Relaxed crystal structures

Bi3TeSe6 (P21/m), relaxed in r2SCAN+rVV10:
{"group": "P2_1/m", "cell": {"a": 12.117, "b": 4.347, "c": 12.189, "beta": 109.12}, "sites": [["Bi", "2e", 0.0499, 0.25, 0.3412], ["Bi", "2e", 0.4275, 0.25, 0.8579], ["Bi", "2e", 0.6512, 0.25, 0.5684], ["Te", "2e", 0.8407, 0.25, 0.0382], ["Se", "2e", 0.0368, 0.25, 0.8843], ["Se", "2e", 0.238, 0.25, 0.2657], ["Se", "2e", 0.4025, 0.25, 0.0775], ["Se", "2e", 0.4287, 0.25, 0.6046], ["Se", "2e", 0.7563, 0.25, 0.2052], ["Se", "2e", 0.8717, 0.25, 0.5081]]}

La4GeSbTe2 (P2/m), relaxed in r2SCAN+rVV10:
{"group": "P2/m", "cell": {"a": 7.888, "b": 4.538, "c": 7.914, "beta": 109.27}, "sites": [["La", "2m", 0.2447, 0, 0.7654], ["La", "2n", 0.2339, 0.5, 0.2294], ["Ge", "1a", 0, 0, 0], ["Sb", "1e", 0.5, 0.5, 0], ["Te", "1f", 0, 0.5, 0.5], ["Te", "1g", 0.5, 0, 0.5]]}

Pr4GeSbTe2 (P2/m), relaxed in r2SCAN+rVV10:
{"group": "P2/m", "cell": {"a": 7.759, "b": 4.46, "c": 7.818, "beta": 109.07}, "sites": [["Pr", "2m", 0.2447, 0, 0.7668], ["Pr", "2n", 0.2327, 0.5, 0.228], ["Ge", "1a", 0, 0, 0], ["Sb", "1e", 0.5, 0.5, 0], ["Te", "1f", 0, 0.5, 0.5], ["Te", "1g", 0.5, 0, 0.5]]}

Y4Bi3Te (I4/mmm), relaxed in r2SCAN+rVV10:
{"group": "I4/mmm", "cell": {"a": 6.257, "c": 12.502}, "sites": [["Y", "4c", 0, 0.5, 0], ["Y", "4e", 0, 0, 0.2481], ["Bi", "2a", 0, 0, 0], ["Bi", "4d", 0, 0.5, 0.25], ["Te", "2b", 0, 0, 0.5]]}

Sc4RhTe (Pnma), relaxed in r2SCAN+rVV10:
{"group": "Pnma", "cell": {"a": 7.567, "b": 3.775, "c": 17.929}, "sites": [["Sc", "4c", 0.0012, 0.25, 0.0672], ["Sc", "4c", 0.3572, 0.25, 0.1479], ["Sc", "4c", 0.3602, 0.25, 0.9497], ["Sc", "4c", 0.4567, 0.25, 0.7114], ["Rh", "4c", 0.2404, 0.25, 0.5509], ["Te", "4c", 0.2388, 0.25, 0.3102]]}

Sc4GeTe3 (Pm-3m), relaxed in r2SCAN+rVV10:
{"group": "Pm-3m", "cell": {"a": 5.772}, "sites": [["Ge", "1a", 0, 0, 0], ["Te", "3c", 0, 0.5, 0.5], ["Sc", "1b", 0.5, 0.5, 0.5], ["Sc", "3d", 0.5, 0, 0]]}

Ga4GeTe3 (Pm-3m), relaxed in r2SCAN+rVV10:
{"group": "Pm-3m", "cell": {"a": 5.719}, "sites": [["Ge", "1a", 0, 0, 0], ["Te", "3c", 0, 0.5, 0.5], ["Ga", "1b", 0.5, 0.5, 0.5], ["Ga", "3d", 0.5, 0, 0]]}
